Relaxed structures from a DFT study of the hcp Ru(0001) / 7.3 C atoms per nm² / CsCl-type NiAl(110) junction

They can include metastable forms and reference structures, such as a clean host or a free molecule. Learned potentials proposed many of the starting structures, and made any amorphous part.

The stack (Al35C6Ni35Ru65), relaxed in r2SCAN under constraints:
141
Lattice="7.0848 0 0 2.4468 11.5406 0 0 0 33" pbc="T T F"
Ru 3.029 0.592 6.5
Ru 0.493 1.479 6.5
Ru 5.041 2.367 6.5
Ru 2.504 3.255 6.5
Ru 7.052 4.143 6.5
Ru 4.515 5.03 6.5
Ru 1.979 5.918 6.5
Ru 6.527 6.806 6.5
Ru 3.99 7.694 6.5
Ru 8.538 8.581 6.5
Ru 6.001 9.469 6.5
Ru 3.465 10.357 6.5
Ru 8.013 11.244 6.5
Ru 0.003 0 8.635
Ru 4.551 0.888 8.635
Ru 2.014 1.776 8.635
Ru 6.562 2.663 8.635
Ru 4.026 3.551 8.635
Ru 1.489 4.439 8.635
Ru 6.037 5.327 8.635
Ru 3.5 6.214 8.635
Ru 8.048 7.102 8.635
Ru 5.512 7.99 8.635
Ru 2.975 8.878 8.635
Ru 7.523 9.765 8.635
Ru 4.986 10.653 8.635
Ru 3.022 0.584 10.737
Ru 5.035 2.372 10.737
Ru 7.053 4.15 10.749
Ru 3.985 7.692 10.743
Ru 0.497 1.47 10.752
Ru 2.503 3.251 10.78
Ru 4.518 5.027 10.787
Ru 1.981 5.919 10.756
Ru 6.532 6.801 10.754
Ru 8.537 8.586 10.783
Ru 6.009 9.475 10.755
Ru 3.464 10.357 10.764
Ru 8.022 11.236 10.757
Ru 4.588 0.839 12.858
Ru 1.962 1.797 12.898
Ru 6.585 2.6 12.874
Ru 3.973 3.601 12.922
Ru 1.517 4.375 12.928
Ru 5.982 5.32 12.935
Ru 3.515 6.181 12.909
Ru 8.059 7.162 12.931
Ru 5.53 8.057 12.881
Ru 2.941 8.964 12.941
Ru 4.981 10.606 12.898
Ru 2.443 11.519 12.947
Ru 7.569 9.776 12.992
C 2.994 0.548 14.136
C 4.967 2.385 14.179
C 6.978 4.091 14.221
C 2.008 5.924 14.243
C 6.505 6.855 14.2
C 3.975 7.784 14.21
Ru 9.04 10.127 15.113
Ru 6.057 1.11 15.229
Ru 1.43 0.315 15.306
Ru 0.939 2.864 15.335
Ru 7.039 8.418 15.313
Ru 6.555 10.902 15.285
Ru 3.404 2.143 15.433
Ru 2.425 7.497 15.449
Ru 4.508 9.267 15.384
Ru 5.395 3.902 15.503
Ru 2.96 4.689 15.477
Ru 7.475 5.644 15.524
Ru 4.959 6.521 15.505
Al 6.278 2.37 17.442
Al 3.877 0.697 17.463
Al 1.55 3.987 17.53
Al 6.328 7.25 17.529
Al 8.621 8.894 17.452
Ni 6.222 9.685 17.519
Al 3.883 10.556 17.494
Ni 8.628 11.355 17.483
Ni 1.536 1.531 17.574
Al 3.932 5.607 17.621
Ni 3.95 8.03 17.592
Ni 3.909 3.211 17.677
Ni 6.276 4.844 17.711
Ni 1.614 6.404 17.681
Al 0.313 0.66 19.506
Ni 5.077 1.491 19.5
Ni 2.71 9.739 19.499
Al 7.46 10.562 19.503
Ni 5.117 11.386 19.497
Al 2.709 2.309 19.57
Ni 7.444 3.121 19.55
Al 5.103 3.968 19.62
Ni 2.73 4.777 19.618
Al 7.477 5.622 19.625
Ni 5.121 6.469 19.613
Al 2.752 7.274 19.601
Ni 7.467 8.11 19.555
Al 5.098 8.92 19.561
Al 3.873 0.663 21.554
Ni 1.512 1.474 21.57
Al 6.248 2.302 21.572
Ni 3.89 3.134 21.593
Al 1.535 3.946 21.594
Ni 6.277 4.785 21.609
Al 3.923 5.613 21.601
Ni 1.573 6.43 21.61
Al 6.301 7.273 21.595
Ni 3.942 8.086 21.595
Al 8.661 8.916 21.572
Ni 6.303 9.745 21.57
Al 3.938 10.556 21.553
Ni 8.667 11.384 21.553
Al 0.337 0.659 23.595
Ni 5.066 1.483 23.595
Al 2.71 2.307 23.595
Ni 7.44 3.132 23.595
Al 5.084 3.956 23.595
Ni 2.729 4.78 23.595
Al 7.458 5.605 23.595
Ni 5.102 6.429 23.595
Al 2.747 7.253 23.595
Ni 7.476 8.078 23.595
Al 5.121 8.902 23.595
Ni 2.765 9.726 23.595
Al 7.494 10.551 23.595
Ni 5.139 11.375 23.595
Al 3.879 0.659 25.612
Ni 1.524 1.483 25.612
Al 6.253 2.307 25.612
Ni 3.897 3.132 25.612
Al 1.542 3.956 25.612
Ni 6.271 4.78 25.612
Al 3.916 5.605 25.612
Ni 1.56 6.429 25.612
Al 6.289 7.253 25.612
Ni 3.934 8.078 25.612
Al 8.663 8.902 25.612
Ni 6.308 9.726 25.612
Al 3.952 10.551 25.612
Ni 8.681 11.375 25.612

The stack (Al35C6Ni35Ru65), relaxed in r2SCAN under constraints:
141
Lattice="7.0848 0 0 2.4468 11.5406 0 0 0 33" pbc="T T F"
Ru 3.029 0.592 6.5
Ru 0.493 1.479 6.5
Ru 5.041 2.367 6.5
Ru 2.504 3.255 6.5
Ru 7.052 4.143 6.5
Ru 4.515 5.03 6.5
Ru 1.979 5.918 6.5
Ru 6.527 6.806 6.5
Ru 3.99 7.694 6.5
Ru 8.538 8.581 6.5
Ru 6.001 9.469 6.5
Ru 3.465 10.357 6.5
Ru 8.013 11.244 6.5
Ru 0.003 0 8.635
Ru 4.551 0.888 8.635
Ru 2.014 1.776 8.635
Ru 6.562 2.663 8.635
Ru 4.026 3.551 8.635
Ru 1.489 4.439 8.635
Ru 6.037 5.327 8.635
Ru 3.5 6.214 8.635
Ru 8.048 7.102 8.635
Ru 5.512 7.99 8.635
Ru 2.975 8.878 8.635
Ru 7.523 9.765 8.635
Ru 4.986 10.653 8.635
Ru 3.035 0.593 10.75
Ru 6.519 6.804 10.731
Ru 8.534 8.59 10.743
Ru 0.499 1.474 10.75
Ru 5.033 2.371 10.764
Ru 2.508 3.256 10.763
Ru 7.054 4.144 10.763
Ru 4.512 5.027 10.752
Ru 1.983 5.91 10.758
Ru 3.995 7.682 10.756
Ru 6.007 9.471 10.783
Ru 3.469 10.361 10.754
Ru 8.021 11.24 10.79
Ru 7.033 -0.001 12.935
Ru 4.604 0.904 12.908
Ru 2.055 1.852 12.907
Ru 6.519 2.738 12.899
Ru 1.544 4.454 12.915
Ru 6.015 5.259 12.885
Ru 3.47 6.195 12.926
Ru 8.085 7.056 12.865
Ru 5.454 8.033 12.888
Ru 3.001 8.813 12.885
Ru 7.476 9.825 12.94
Ru 5.027 10.599 12.926
Ru 4.042 3.588 12.999
C 6.462 6.821 14.094
C 3.119 0.635 14.204
C 0.468 1.547 14.161
C 8.474 8.618 14.199
C 3.436 10.307 14.226
Ru 5.531 3.829 15.124
Ru 3.056 4.782 15.129
Ru 2.468 7.323 15.243
Ru 3.613 2.178 15.33
Ru 1.035 3.049 15.263
Ru 7.506 5.53 15.257
Ru 4.932 6.533 15.286
Ru 6.019 1.265 15.379
Ru 4.47 9.078 15.367
Ru 1.496 0.318 15.476
Ru 6.918 8.348 15.456
Ru 8.941 10.118 15.503
Ru 6.52 10.953 15.455
C 1.793 5.162 16.632
Al 5.326 5.158 17.391
Al 7.696 6.882 17.448
Al 2.953 8.552 17.447
Al 0.536 1.772 17.471
Ni 5.256 2.664 17.482
Al 2.896 3.466 17.454
Ni 7.508 4.184 17.519
Ni 3.126 6.123 17.52
Al 5.333 10.104 17.522
Al 5.31 0.184 17.561
Ni 2.97 0.986 17.582
Ni 5.29 7.659 17.588
Ni 7.657 9.331 17.692
Ni 3.022 10.921 17.711
Al 4.099 1.869 19.546
Ni 1.72 2.707 19.489
Ni 4.096 4.344 19.453
Al 1.766 5.16 19.496
Ni 6.526 5.959 19.469
Ni 1.795 7.615 19.507
Al 1.75 0.228 19.592
Ni 6.465 1.048 19.578
Al 6.431 3.49 19.551
Al 4.167 6.813 19.578
Al 6.507 8.439 19.583
Ni 4.155 9.27 19.568
Al 8.894 10.099 19.612
Ni 6.536 10.93 19.588
Al 2.936 3.511 21.534
Al 5.306 5.153 21.537
Al 7.678 6.796 21.544
Al 5.28 0.212 21.581
Ni 2.933 1.034 21.58
Al 0.574 1.868 21.566
Ni 5.29 2.679 21.569
Ni 7.665 4.336 21.556
Ni 2.942 5.978 21.559
Ni 5.324 7.633 21.583
Al 2.964 8.443 21.57
Ni 7.693 9.274 21.59
Al 5.344 10.101 21.58
Ni 3 10.923 21.596
Al 1.732 0.207 23.58
Ni 6.462 1.031 23.58
Al 4.106 1.855 23.58
Ni 1.751 2.68 23.58
Al 6.48 3.504 23.58
Ni 4.124 4.328 23.58
Al 1.769 5.153 23.58
Ni 6.498 5.977 23.58
Al 4.143 6.801 23.58
Ni 1.787 7.626 23.58
Al 6.516 8.45 23.58
Ni 4.161 9.274 23.58
Al 8.89 10.099 23.58
Ni 6.535 10.923 23.58
Al 5.275 0.207 25.597
Ni 2.919 1.031 25.597
Al 0.564 1.855 25.597
Ni 5.293 2.68 25.597
Al 2.937 3.504 25.597
Ni 7.667 4.328 25.597
Al 5.311 5.153 25.597
Ni 2.956 5.977 25.597
Al 7.685 6.801 25.597
Ni 5.329 7.626 25.597
Al 2.974 8.45 25.597
Ni 7.703 9.274 25.597
Al 5.348 10.099 25.597
Ni 2.992 10.923 25.597

The stack (Al35C6Ni35Ru65), relaxed in r2SCAN under constraints:
141
Lattice="7.0848 0 0 2.4468 11.5406 0 0 0 33" pbc="T T F"
Ru 3.029 0.592 6.5
Ru 0.493 1.479 6.5
Ru 5.041 2.367 6.5
Ru 2.504 3.255 6.5
Ru 7.052 4.143 6.5
Ru 4.515 5.03 6.5
Ru 1.979 5.918 6.5
Ru 6.527 6.806 6.5
Ru 3.99 7.694 6.5
Ru 8.538 8.581 6.5
Ru 6.001 9.469 6.5
Ru 3.465 10.357 6.5
Ru 8.013 11.244 6.5
Ru 0.003 0 8.635
Ru 4.551 0.888 8.635
Ru 2.014 1.776 8.635
Ru 6.562 2.663 8.635
Ru 4.026 3.551 8.635
Ru 1.489 4.439 8.635
Ru 6.037 5.327 8.635
Ru 3.5 6.214 8.635
Ru 8.048 7.102 8.635
Ru 5.512 7.99 8.635
Ru 2.975 8.878 8.635
Ru 7.523 9.765 8.635
Ru 4.986 10.653 8.635
Ru 3.025 0.584 10.736
Ru 5.04 2.377 10.735
Ru 7.047 4.152 10.746
Ru 3.983 7.691 10.739
Ru 8.013 11.229 10.74
Ru 0.488 1.473 10.752
Ru 2.502 3.25 10.772
Ru 4.517 5.034 10.782
Ru 1.979 5.924 10.751
Ru 6.53 6.802 10.788
Ru 8.54 8.578 10.783
Ru 6.003 9.466 10.756
Ru 3.463 10.35 10.775
Ru 4.609 0.854 12.835
Ru 1.954 1.804 12.888
Ru 6.601 2.63 12.88
Ru 3.97 3.615 12.902
Ru 1.516 4.395 12.902
Ru 5.981 5.382 12.943
Ru 3.525 6.181 12.922
Ru 5.572 8.004 12.925
Ru 2.936 8.964 12.941
Ru 4.991 10.605 12.888
Ru 2.448 11.505 12.938
Ru 7.976 7.18 12.957
Ru 7.55 9.734 13.013
C 3.07 0.574 14.076
C 5.004 2.431 14.146
C 6.988 4.222 14.23
C 1.909 5.996 14.222
C 3.99 7.797 14.212
Ru 8.992 10.11 15.092
Ru 1.416 0.3 15.218
Ru 6.988 8.384 15.172
Ru 6.014 1.11 15.268
Ru 0.933 2.917 15.303
Ru 2.955 4.697 15.331
Ru 6.524 10.902 15.264
Ru 3.419 2.174 15.37
Ru 5.009 6.536 15.394
Ru 4.507 9.271 15.411
Ru 5.388 3.953 15.478
Ru 7.432 5.75 15.506
Ru 2.387 7.521 15.455
C 0.285 0.958 16.717
Al 8.543 8.962 17.423
Al 3.841 0.804 17.455
Al 6.172 2.551 17.485
Al 1.44 4.228 17.451
Al 3.791 5.779 17.494
Al 6.214 7.386 17.487
Ni 6.201 9.804 17.537
Al 3.839 10.668 17.49
Ni 8.46 11.34 17.482
Ni 1.668 1.817 17.585
Ni 3.792 3.346 17.634
Ni 3.879 8.183 17.61
Ni 6.13 4.998 17.698
Ni 1.481 6.591 17.727
Ni 2.581 0.022 19.492
Al 0.249 0.832 19.497
Ni 5.014 1.644 19.507
Ni 7.356 3.296 19.536
Ni 7.368 8.261 19.548
Ni 2.632 9.924 19.485
Al 2.656 2.499 19.624
Al 4.988 4.129 19.607
Ni 2.625 4.95 19.572
Al 7.356 5.778 19.619
Ni 5.001 6.607 19.576
Al 2.66 7.444 19.6
Al 5.011 9.077 19.565
Al 7.366 10.708 19.551
Al 3.85 10.729 21.546
Ni 6.138 0.019 21.561
Al 3.783 0.834 21.559
Ni 1.414 1.657 21.578
Al 6.158 2.48 21.564
Ni 3.804 3.322 21.607
Al 1.44 4.131 21.585
Ni 6.167 4.962 21.605
Al 3.815 5.788 21.587
Ni 1.464 6.611 21.601
Al 6.194 7.437 21.582
Ni 3.843 8.257 21.591
Al 8.569 9.089 21.565
Ni 6.207 9.903 21.573
Ni 2.597 0.012 23.591
Al 0.242 0.836 23.591
Ni 4.971 1.66 23.591
Al 2.616 2.485 23.591
Ni 7.345 3.309 23.591
Al 4.989 4.133 23.591
Ni 2.634 4.958 23.591
Al 7.363 5.782 23.591
Ni 5.008 6.606 23.591
Al 2.652 7.43 23.591
Ni 7.381 8.255 23.591
Al 5.026 9.079 23.591
Ni 2.67 9.903 23.591
Al 7.4 10.728 23.591
Ni 6.14 0.012 25.608
Al 3.784 0.836 25.608
Ni 1.429 1.66 25.608
Al 6.158 2.485 25.608
Ni 3.802 3.309 25.608
Al 1.447 4.133 25.608
Ni 6.176 4.958 25.608
Al 3.821 5.782 25.608
Ni 1.465 6.606 25.608
Al 6.195 7.43 25.608
Ni 3.839 8.255 25.608
Al 8.568 9.079 25.608
Ni 6.213 9.903 25.608
Al 3.857 10.728 25.608

The stack (Al35C6Ni35Ru65), relaxed in r2SCAN under constraints:
141
Lattice="7.0848 0 0 2.4468 11.5406 0 0 0 33" pbc="T T F"
Ru 3.029 0.592 6.5
Ru 0.493 1.479 6.5
Ru 5.041 2.367 6.5
Ru 2.504 3.255 6.5
Ru 7.052 4.143 6.5
Ru 4.515 5.03 6.5
Ru 1.979 5.918 6.5
Ru 6.527 6.806 6.5
Ru 3.99 7.694 6.5
Ru 8.538 8.581 6.5
Ru 6.001 9.469 6.5
Ru 3.465 10.357 6.5
Ru 8.013 11.244 6.5
Ru 0.003 0 8.635
Ru 4.551 0.888 8.635
Ru 2.014 1.776 8.635
Ru 6.562 2.663 8.635
Ru 4.026 3.551 8.635
Ru 1.489 4.439 8.635
Ru 6.037 5.327 8.635
Ru 3.5 6.214 8.635
Ru 8.048 7.102 8.635
Ru 5.512 7.99 8.635
Ru 2.975 8.878 8.635
Ru 7.523 9.765 8.635
Ru 4.986 10.653 8.635
Ru 3.032 0.592 10.732
Ru 5.034 2.38 10.738
Ru 7.044 4.159 10.73
Ru 3.988 7.693 10.736
Ru 8.014 11.234 10.735
Ru 0.489 1.481 10.765
Ru 2.5 3.262 10.773
Ru 4.511 5.042 10.788
Ru 1.982 5.927 10.79
Ru 6.526 6.802 10.785
Ru 8.547 8.569 10.752
Ru 5.999 9.464 10.777
Ru 3.463 10.35 10.779
Ru 4.577 0.888 12.842
Ru 0.074 0.016 12.885
Ru 1.963 1.813 12.883
Ru 6.602 2.65 12.866
Ru 3.965 3.621 12.929
Ru 1.544 4.444 12.942
Ru 5.997 5.401 12.931
Ru 5.555 8.012 12.924
Ru 3.017 8.915 12.926
Ru 7.499 9.728 12.884
Ru 4.955 10.604 12.912
Ru 3.485 6.131 12.975
Ru 7.998 7.067 12.952
C 3.014 0.579 14.118
C 5.038 2.425 14.19
C 7.02 4.252 14.188
C 4.05 7.662 14.22
C 8.552 8.509 14.215
C 8.088 11.216 14.178
Ru 0.994 2.923 15.235
Ru 2.956 4.711 15.214
Ru 1.504 0.339 15.315
Ru 4.543 9.232 15.341
Ru 6.164 1.21 15.396
Ru 3.443 2.167 15.375
Ru 6.982 8.301 15.412
Ru 9.132 10.112 15.446
Ru 6.484 10.917 15.38
Ru 5.423 3.917 15.466
Ru 7.462 5.683 15.467
Ru 5.005 6.474 15.489
Ru 2.422 7.314 15.469
Al 1.294 4.155 17.437
Al 3.59 0.781 17.482
Ni 1.211 1.642 17.517
Al 5.967 2.515 17.538
Al 3.661 5.751 17.511
Al 8.356 9.005 17.541
Al 3.665 10.651 17.508
Ni 3.616 3.348 17.605
Al 6.032 7.381 17.603
Ni 3.645 8.186 17.573
Ni 6.003 9.767 17.581
Ni 8.377 11.481 17.608
Ni 6.046 5.017 17.68
Ni 8.403 6.6 17.701
Al 7.139 0.811 19.538
Ni 4.776 1.609 19.527
Al 2.43 2.441 19.526
Ni 7.199 3.284 19.529
Ni 2.479 4.907 19.548
Ni 4.839 11.515 19.522
Al 4.828 4.096 19.58
Al 7.214 5.752 19.63
Ni 4.835 6.558 19.611
Al 2.498 7.406 19.611
Ni 7.203 8.236 19.615
Al 4.823 9.035 19.581
Ni 2.467 9.89 19.564
Al 7.19 10.686 19.566
Al 3.6 0.791 21.572
Ni 1.249 1.623 21.573
Al 5.985 2.441 21.569
Ni 3.629 3.253 21.577
Al 1.282 4.087 21.583
Ni 6.006 4.906 21.608
Al 3.645 5.729 21.596
Ni 8.385 6.568 21.613
Al 6.021 7.387 21.607
Ni 3.671 8.213 21.606
Al 8.399 9.048 21.6
Ni 6.036 9.859 21.591
Al 3.679 10.693 21.579
Ni 8.406 11.522 21.586
Al 7.156 0.79 23.604
Ni 4.8 1.614 23.604
Al 2.445 2.438 23.604
Ni 7.174 3.263 23.604
Al 4.818 4.087 23.604
Ni 2.463 4.911 23.604
Al 7.192 5.735 23.604
Ni 4.837 6.56 23.604
Al 2.481 7.384 23.604
Ni 7.21 8.208 23.604
Al 4.855 9.033 23.604
Ni 2.499 9.857 23.604
Al 7.229 10.681 23.604
Ni 4.873 11.506 23.604
Al 3.613 0.79 25.621
Ni 1.258 1.614 25.621
Al 5.987 2.438 25.621
Ni 3.632 3.263 25.621
Al 1.276 4.087 25.621
Ni 6.005 4.911 25.621
Al 3.65 5.735 25.621
Ni 8.379 6.56 25.621
Al 6.024 7.384 25.621
Ni 3.668 8.208 25.621
Al 8.397 9.033 25.621
Ni 6.042 9.857 25.621
Al 3.686 10.681 25.621
Ni 8.416 11.506 25.621

The stack (Al35C6Ni35Ru65), relaxed in r2SCAN under constraints:
141
Lattice="7.0848 0 0 2.4468 11.5406 0 0 0 33" pbc="T T F"
Ru 3.029 0.592 6.5
Ru 0.493 1.479 6.5
Ru 5.041 2.367 6.5
Ru 2.504 3.255 6.5
Ru 7.052 4.143 6.5
Ru 4.515 5.03 6.5
Ru 1.979 5.918 6.5
Ru 6.527 6.806 6.5
Ru 3.99 7.694 6.5
Ru 8.538 8.581 6.5
Ru 6.001 9.469 6.5
Ru 3.465 10.357 6.5
Ru 8.013 11.244 6.5
Ru 0.003 0 8.635
Ru 4.551 0.888 8.635
Ru 2.014 1.776 8.635
Ru 6.562 2.663 8.635
Ru 4.026 3.551 8.635
Ru 1.489 4.439 8.635
Ru 6.037 5.327 8.635
Ru 3.5 6.214 8.635
Ru 8.048 7.102 8.635
Ru 5.512 7.99 8.635
Ru 2.975 8.878 8.635
Ru 7.523 9.765 8.635
Ru 4.986 10.653 8.635
Ru 3.033 0.595 10.741
Ru 7.046 4.136 10.734
Ru 6.519 6.805 10.732
Ru 8.536 8.591 10.732
Ru 0.501 1.472 10.755
Ru 5.031 2.367 10.763
Ru 2.509 3.246 10.775
Ru 4.515 5.027 10.757
Ru 1.98 5.916 10.763
Ru 3.983 7.693 10.759
Ru 6.001 9.474 10.777
Ru 3.471 10.366 10.787
Ru 8.017 11.247 10.782
Ru 4.599 0.906 12.912
Ru 2.049 1.805 12.925
Ru 6.511 2.66 12.875
Ru 1.591 4.46 12.89
Ru 5.994 5.312 12.875
Ru 3.49 6.187 12.93
Ru 8.087 7.079 12.856
Ru 5.468 8.007 12.883
Ru 3.05 8.879 12.908
Ru 7.485 9.835 12.899
Ru 4.987 10.557 12.932
Ru 9.49 11.505 12.933
Ru 4.006 3.587 13.011
C 8.523 8.662 14.139
C 3.099 0.54 14.192
C 0.454 1.466 14.193
C 7.1 4.159 14.164
C 6.529 6.803 14.171
Ru 3.071 4.795 15.098
Ru 2.511 7.339 15.199
Ru 4.519 9.125 15.231
Ru 3.607 2.179 15.287
Ru 5.482 3.871 15.278
Ru 4.932 6.551 15.299
Ru 5.999 1.265 15.419
Ru 1.099 3.042 15.422
Ru 7.683 5.651 15.41
Ru 6.954 8.35 15.429
Ru 8.914 10.119 15.422
Ru 1.515 0.331 15.455
Ru 6.522 10.954 15.512
C 3.476 10.237 16.411
Al 2.753 3.577 17.422
Al 5.147 5.22 17.448
Al 7.458 1.922 17.538
Ni 5.094 2.706 17.524
Ni 2.778 6.051 17.476
Al 7.515 6.944 17.537
Al 2.794 8.518 17.494
Al 5.128 0.288 17.618
Ni 2.809 1.114 17.6
Ni 7.468 4.375 17.61
Ni 5.154 7.742 17.559
Al 5.244 10.186 17.581
Ni 7.543 9.416 17.685
Ni 2.81 11.072 17.875
Ni 1.588 2.794 19.546
Ni 3.934 4.416 19.473
Al 1.608 5.241 19.529
Ni 6.327 6.026 19.522
Al 3.978 6.87 19.518
Ni 1.635 7.704 19.547
Ni 6.325 1.106 19.615
Al 3.948 1.946 19.577
Al 6.289 3.567 19.558
Al 6.342 8.506 19.586
Ni 4.001 9.341 19.58
Ni 6.373 10.994 19.63
Al 1.632 0.328 19.656
Al 8.708 10.152 19.68
Al 5.13 0.271 21.62
Ni 2.793 1.107 21.625
Al 0.428 1.934 21.605
Ni 5.157 2.729 21.586
Al 2.793 3.582 21.574
Ni 7.513 4.397 21.586
Al 5.145 5.207 21.565
Ni 2.796 6.048 21.572
Al 7.524 6.855 21.576
Ni 5.168 7.671 21.588
Al 2.819 8.505 21.598
Ni 7.529 9.321 21.628
Al 5.19 10.153 21.612
Ni 2.855 10.985 21.629
Al 1.583 0.264 23.611
Ni 6.313 1.088 23.611
Al 3.957 1.913 23.611
Ni 1.602 2.737 23.611
Al 6.331 3.561 23.611
Ni 3.975 4.386 23.611
Al 1.62 5.21 23.611
Ni 6.349 6.034 23.611
Al 3.994 6.859 23.611
Ni 1.638 7.683 23.611
Al 6.367 8.507 23.611
Ni 4.012 9.332 23.611
Al 8.741 10.156 23.611
Ni 6.386 10.98 23.611
Al 5.126 0.264 25.628
Ni 2.77 1.088 25.628
Al 0.415 1.913 25.628
Ni 5.144 2.737 25.628
Al 2.788 3.561 25.628
Ni 7.518 4.386 25.628
Al 5.162 5.21 25.628
Ni 2.807 6.034 25.628
Al 7.536 6.859 25.628
Ni 5.18 7.683 25.628
Al 2.825 8.507 25.628
Ni 7.554 9.332 25.628
Al 5.199 10.156 25.628
Ni 2.843 10.98 25.628

The stack (Al35C6Ni35Ru65), relaxed in r2SCAN under constraints:
141
Lattice="7.0848 0 0 2.4468 11.5406 0 0 0 33" pbc="T T F"
Ru 3.029 0.592 6.5
Ru 0.493 1.479 6.5
Ru 5.041 2.367 6.5
Ru 2.504 3.255 6.5
Ru 7.052 4.143 6.5
Ru 4.515 5.03 6.5
Ru 1.979 5.918 6.5
Ru 6.527 6.806 6.5
Ru 3.99 7.694 6.5
Ru 8.538 8.581 6.5
Ru 6.001 9.469 6.5
Ru 3.465 10.357 6.5
Ru 8.013 11.244 6.5
Ru 0.003 0 8.635
Ru 4.551 0.888 8.635
Ru 2.014 1.776 8.635
Ru 6.562 2.663 8.635
Ru 4.026 3.551 8.635
Ru 1.489 4.439 8.635
Ru 6.037 5.327 8.635
Ru 3.5 6.214 8.635
Ru 8.048 7.102 8.635
Ru 5.512 7.99 8.635
Ru 2.975 8.878 8.635
Ru 7.523 9.765 8.635
Ru 4.986 10.653 8.635
Ru 3.034 0.588 10.743
Ru 0.499 1.479 10.749
Ru 4.511 5.028 10.723
Ru 3.982 7.696 10.748
Ru 8.531 8.595 10.729
Ru 5.045 2.361 10.766
Ru 2.507 3.254 10.776
Ru 7.058 4.127 10.75
Ru 1.973 5.929 10.771
Ru 6.522 6.824 10.772
Ru 6.001 9.479 10.776
Ru 3.472 10.367 10.801
Ru 8.014 11.238 10.785
Ru 6.129 5.315 12.834
Ru 4.614 0.904 12.909
Ru 2.068 1.825 12.905
Ru 6.55 2.697 12.893
Ru 4.036 3.486 12.904
Ru 1.471 4.48 12.929
Ru 3.457 6.179 12.868
Ru 7.997 7.034 12.926
Ru 5.538 8.032 12.913
Ru 2.967 8.942 12.911
Ru 4.992 10.595 12.945
Ru 9.491 11.488 12.94
Ru 7.478 9.814 12.953
C 0.491 1.449 14.146
C 4.64 4.986 14.085
C 3.117 0.553 14.21
C 3.979 7.684 14.16
C 8.443 8.596 14.207
Ru 7.523 5.587 15.112
Ru 0.995 3.036 15.216
Ru 2.967 4.681 15.221
Ru 3.604 2.124 15.344
Ru 5.589 3.821 15.338
Ru 1.485 0.242 15.428
Ru 6.03 1.22 15.371
Ru 5.092 6.528 15.363
Ru 2.396 7.3 15.401
Ru 6.921 8.299 15.421
Ru 4.465 9.156 15.399
Ru 8.985 10.124 15.382
Ru 6.509 10.905 15.485
C 1.742 5.418 16.583
Al 0.522 1.806 17.435
Ni 5.228 2.622 17.54
Al 2.858 3.48 17.465
Ni 7.491 4.265 17.454
Al 5.271 5.145 17.521
Al 7.61 6.904 17.483
Al 2.953 8.573 17.484
Al 5.292 0.19 17.56
Ni 2.914 0.996 17.565
Ni 3.124 6.133 17.613
Ni 5.272 7.688 17.637
Ni 7.683 9.354 17.629
Al 5.357 10.121 17.59
Ni 3.038 10.931 17.654
Ni 1.689 2.72 19.488
Al 6.423 3.523 19.546
Ni 4.051 4.347 19.501
Al 1.734 5.178 19.513
Ni 6.51 5.999 19.507
Ni 1.775 7.645 19.534
Al 1.725 0.248 19.592
Ni 6.447 1.078 19.561
Al 4.063 1.876 19.562
Al 4.151 6.838 19.632
Al 6.514 8.482 19.591
Ni 4.143 9.292 19.591
Al 8.882 10.126 19.598
Ni 6.532 10.955 19.608
Al 5.269 0.241 21.59
Ni 2.912 1.051 21.595
Al 0.55 1.889 21.57
Ni 5.266 2.71 21.578
Al 2.905 3.525 21.555
Ni 7.64 4.357 21.569
Al 5.286 5.174 21.559
Ni 2.919 5.992 21.587
Al 7.665 6.823 21.565
Ni 5.318 7.659 21.604
Al 2.948 8.468 21.588
Ni 7.684 9.304 21.603
Al 5.33 10.125 21.594
Ni 2.982 10.946 21.594
Al 1.714 0.231 23.594
Ni 6.443 1.055 23.594
Al 4.087 1.879 23.594
Ni 1.732 2.704 23.594
Al 6.461 3.528 23.594
Ni 4.106 4.352 23.594
Al 1.75 5.177 23.594
Ni 6.479 6.001 23.594
Al 4.124 6.825 23.594
Ni 1.768 7.65 23.594
Al 6.498 8.474 23.594
Ni 4.142 9.298 23.594
Al 8.871 10.123 23.594
Ni 6.516 10.947 23.594
Al 5.256 0.231 25.611
Ni 2.901 1.055 25.611
Al 0.545 1.879 25.611
Ni 5.274 2.704 25.611
Al 2.919 3.528 25.611
Ni 7.648 4.352 25.611
Al 5.293 5.177 25.611
Ni 2.937 6.001 25.611
Al 7.666 6.825 25.611
Ni 5.311 7.65 25.611
Al 2.955 8.474 25.611
Ni 7.685 9.298 25.611
Al 5.329 10.123 25.611
Ni 2.974 10.947 25.611
